Relaxed crystal structures

Tl2C2O5 (C2/c), relaxed in r2SCAN+rVV10:
{"group": "C2/c", "cell": {"a": 11.825, "b": 7.615, "c": 5.973, "beta": 95.3}, "sites": [["Tl", "8f", 0.1476, 0.6407, 0.2619], ["C", "8f", 0.1023, 0.0836, 0.3235], ["O", "4e", 0, 0.0001, 0.25], ["O", "8f", 0.1763, -0.0271, 0.3931], ["O", "8f", 0.114, 0.2447, 0.3127]]}

Tl2C2O5 (C2/c), relaxed in r2SCAN+rVV10:
{"group": "C2/c", "cell": {"a": 11.825, "b": 6.613, "c": 6.92, "beta": 94.36}, "sites": [["Tl", "8f", 0.1528, 0.6512, 0.2922], ["C", "8f", 0.0713, 0.1414, 0.3845], ["O", "4e", 0, 0.0333, 0.25], ["O", "8f", 0.1625, 0.054, 0.433], ["O", "8f", 0.0343, 0.3035, 0.4462]]}

Tl2C2O4 (P21/c), relaxed in r2SCAN+rVV10:
{"group": "P2_1/c", "cell": {"a": 6.634, "b": 5.705, "c": 6.511, "beta": 98.06}, "sites": [["Tl", "4e", 0.3183, 0.9367, 0.6747], ["C", "4e", 0.07, 0.098, 0.0543], ["O", "4e", 0.2585, 0.0787, 0.0527], ["O", "4e", -0.015, 0.2645, 0.1359]]}

Tl2Si2O5 (P321), relaxed in r2SCAN+rVV10:
{"group": "P321", "cell": {"a": 4.846, "c": 7.787}, "sites": [["Si", "2d", "1/3", "2/3", 0.0826], ["O", "2d", "1/3", "2/3", 0.2872], ["O", "3e", 0.3872, 0, 0], ["Tl", "2d", "1/3", "2/3", 0.6443]]}

TlAsO3 (Pbcm), relaxed in r2SCAN+rVV10:
{"group": "Pbcm", "cell": {"a": 6.003, "b": 10.137, "c": 5.198}, "sites": [["Tl", "4d", 0.9903, 0.3882, 0.25], ["As", "4d", 0.4834, 0.1511, 0.25], ["O", "4d", 0.2083, 0.1536, 0.25], ["O", "4d", 0.6338, 0.0163, 0.25], ["O", "4c", 0.5925, 0.25, 0]]}
